Relaxed crystal structures

Zr9C2N4 (P-3c1), relaxed in r2SCAN:
{"group": "P-3c1", "cell": {"a": 5.683, "c": 15.853}, "sites": [["Zr", "6f", 0.3276, 0, 0.25], ["Zr", "12g", 0.0087, 0.3456, 0.9165], ["C", "4c", 0, 0, 0.1603], ["N", "4d", "1/3", "2/3", 0.0056], ["N", "4d", "1/3", "2/3", 0.3288]]}

Zr6FeSn2 (P-62m), relaxed in r2SCAN:
{"group": "P-62m", "cell": {"a": 7.979, "c": 3.523}, "sites": [["Zr", "3f", 0.3937, 0, 0], ["Zr", "3g", 0.757, 0, 0.5], ["Fe", "1a", 0, 0, 0], ["Sn", "2d", "1/3", "2/3", 0.5]]}

Zr6FeSn2 (P-62m), relaxed in PBEsol:
{"group": "P-62m", "cell": {"a": 7.92, "c": 3.43}, "sites": [["Zr", "3f", 0.393, 0, 0], ["Zr", "3g", 0.759, 0, 0.5], ["Fe", "1a", 0, 0, 0], ["Sn", "2d", "1/3", "2/3", 0.5]]}

Zr5MnSb2 (I4/mcm), relaxed in r2SCAN:
{"group": "I4/mcm", "cell": {"a": 11.17, "c": 5.524}, "sites": [["Zr", "4b", 0, 0.5, 0.25], ["Zr", "16k", 0.0767, 0.2123, 0], ["Mn", "4a", 0, 0, 0.25], ["Sb", "8h", 0.1625, 0.6625, 0]]}

Zr2CrFe3 (Amm2), relaxed in r2SCAN:
{"group": "Amm2", "cell": {"a": 8.265, "b": 5.047, "c": 8.833}, "sites": [["Zr", "4c", 0.1933, 0, 0], ["Zr", "4c", 0.3154, 0, 0.3335], ["Cr", "4d", 0, 0.245, 0.2482], ["Fe", "2a", 0, 0, 0.4978], ["Fe", "2b", 0.5, 0, 0.831], ["Fe", "4c", 0.2525, 0, 0.6641], ["Fe", "4e", 0.5, 0.2487, 0.0818]]}

ZrMnIr (Imma), relaxed in r2SCAN:
{"group": "Imma", "cell": {"a": 5.029, "b": 5.391, "c": 7.217}, "sites": [["Zr", "4e", 0, 0.25, 0.6259], ["Mn", "4c", 0.25, 0.25, 0.25], ["Ir", "4a", 0, 0, 0]]}

ZrMnIr (Cmcm), relaxed in r2SCAN:
{"group": "Cmcm", "cell": {"a": 5.409, "b": 8.8, "c": 8.237}, "sites": [["Zr", "8f", 0, 0.3358, 0.0633], ["Mn", "4a", 0, 0, 0], ["Mn", "4c", 0, 0.837, 0.25], ["Ir", "8g", 0.2522, 0.0933, 0.25]]}

ZrMn2 (R-3m), relaxed in r2SCAN:
{"group": "R-3m", "cell": {"a": 5.293, "c": 12.285}, "sites": [["Zr", "6c", 0, 0, 0.3745], ["Mn", "3a", 0, 0, 0], ["Mn", "9d", 0.5, 0, 0.5]]}
